Relaxed structures: Fm-3m Li2O(111) on P63/mmc LiO(0001)

2 cells of Li2O(111) on 2 of LiO(0001), with [10-1] along [2-1-10]; the film is strained by −3.9% and −3.9% in the plane and +2.1% along its normal. The learned potential PET-MAD placed the film on the substrate, for up to three pairs of terminations. DFT then relaxed up to 6 Å on each side of the interface, with the rest of the substrate held and the rest of the film rigid, and the same atoms of each slab alone.

The interface (48 Li and 34 O atoms), relaxed in r2SCAN+rVV10:
82
Lattice="-1.5502 2.6851 0 -4.6507 -2.6851 0 0 0 50.4" pbc="T T F"
Li -1.581 2.664 6.889
O -4.692 -0.923 7.464
O -3.033 1.825 7.62
Li -3.006 -1.733 8.15
Li -1.633 0.845 8.371
O -4.676 -0.909 8.991
O -3.083 1.799 9.146
Li -6.191 0.004 10.164
Li -3.114 -0.007 10.18
O -3.1 -1.79 11.284
O -1.55 0.895 11.284
Li -4.651 -0.895 12.054
Li -1.55 -0.895 12.054
O -3.1 -1.79 12.824
O -1.55 0.895 12.824
Li -3.1 0 13.945
Li 0 0 13.945
O -4.651 -0.895 15.065
O -1.55 -0.895 15.065
Li -3.1 -1.79 15.835
Li -1.55 0.895 15.835
O -4.651 -0.895 16.605
O -1.55 -0.895 16.605
Li -3.1 0 17.726
Li 0 0 17.726
O -3.1 -1.79 18.847
O -1.55 0.895 18.847
Li -4.651 -0.895 19.616
Li -1.55 -0.895 19.616
O -4.65 0.895 20.374
O -1.551 0.894 20.377
Li -3.091 0.003 21.498
Li -1.563 2.675 21.483
O -4.645 -0.896 22.566
O -3.107 1.782 22.642
Li -4.721 0.849 23.331
Li -1.478 0.932 23.476
O -4.599 -0.87 24.085
O -3.158 1.75 24.157
Li -3.126 -0.021 24.879
Li -4.813 -0.997 26.085
Li -2.939 1.876 26.177
O -3.057 0.017 26.736
O -6.178 0.005 26.964
Li -4.621 0.904 27.433
Li -1.523 0.903 27.617
Li -6.15 0.021 28.891
Li -3.091 -0.003 28.868
O -4.612 0.909 29.544
O -1.527 0.9 29.569
Li -4.619 -0.886 30.234
Li -3.07 1.799 30.23
Li -4.62 0.904 31.568
Li -1.519 0.904 31.568
O -4.619 -0.886 32.246
O -3.068 1.799 32.246
Li -6.17 0.008 32.923
Li -3.069 0.008 32.923
Li -4.62 -0.886 34.258
Li -3.07 1.799 34.258
O -6.169 0.009 34.936
O -3.068 0.009 34.936
Li -4.62 0.903 35.613
Li -1.519 0.903 35.613
Li -6.17 0.009 36.948
Li -3.07 0.009 36.948
O -4.619 0.904 37.626
O -1.518 0.904 37.626
Li -4.62 -0.887 38.303
Li -3.069 1.798 38.303
Li -4.62 0.903 39.619
Li -1.519 0.903 39.619
O -4.616 -0.887 40.281
O -3.066 1.798 40.281
Li -6.17 0.007 40.96
Li -3.07 0.007 40.96
Li -4.619 -0.886 42.286
Li -3.068 1.799 42.286
O -6.168 0.009 42.962
O -3.068 0.009 42.962
Li -4.621 0.902 43.621
Li -1.52 0.902 43.621

The strained slab of Fm-3m Li2O(111) alone (28 Li and 14 O atoms), relaxed in r2SCAN+rVV10:
42
Lattice="-1.5502 2.6851 0 -4.6507 -2.6851 0 0 0 30.72" pbc="T T F"
Li -4.62 -0.89 6.641
Li -3.069 1.796 6.641
O -6.17 0.005 7.3
O -3.069 0.005 7.299
Li -4.619 0.901 7.979
Li -1.519 0.9 7.98
Li -6.171 0.006 9.313
Li -3.071 0.006 9.314
O -4.621 0.901 9.99
O -1.521 0.901 9.99
Li -4.622 -0.889 10.667
Li -3.071 1.796 10.667
Li -4.623 0.902 11.992
Li -1.522 0.902 11.992
O -4.621 -0.888 12.67
O -3.071 1.797 12.67
Li -6.173 0.007 13.347
Li -3.072 0.007 13.347
Li -4.623 -0.888 14.682
Li -3.073 1.797 14.682
O -6.172 0.007 15.36
O -3.071 0.007 15.36
Li -4.623 0.902 16.037
Li -1.522 0.902 16.037
Li -6.173 0.007 17.372
Li -3.072 0.007 17.372
O -4.621 0.902 18.05
O -1.521 0.902 18.05
Li -4.623 -0.888 18.727
Li -3.072 1.797 18.727
Li -4.622 0.901 20.043
Li -1.522 0.901 20.043
O -4.619 -0.889 20.705
O -3.069 1.796 20.705
Li -6.173 0.005 21.384
Li -3.073 0.005 21.384
Li -4.622 -0.888 22.71
Li -3.071 1.797 22.71
O -6.171 0.008 23.386
O -3.071 0.008 23.386
Li -4.624 0.9 24.044
Li -1.523 0.9 24.044
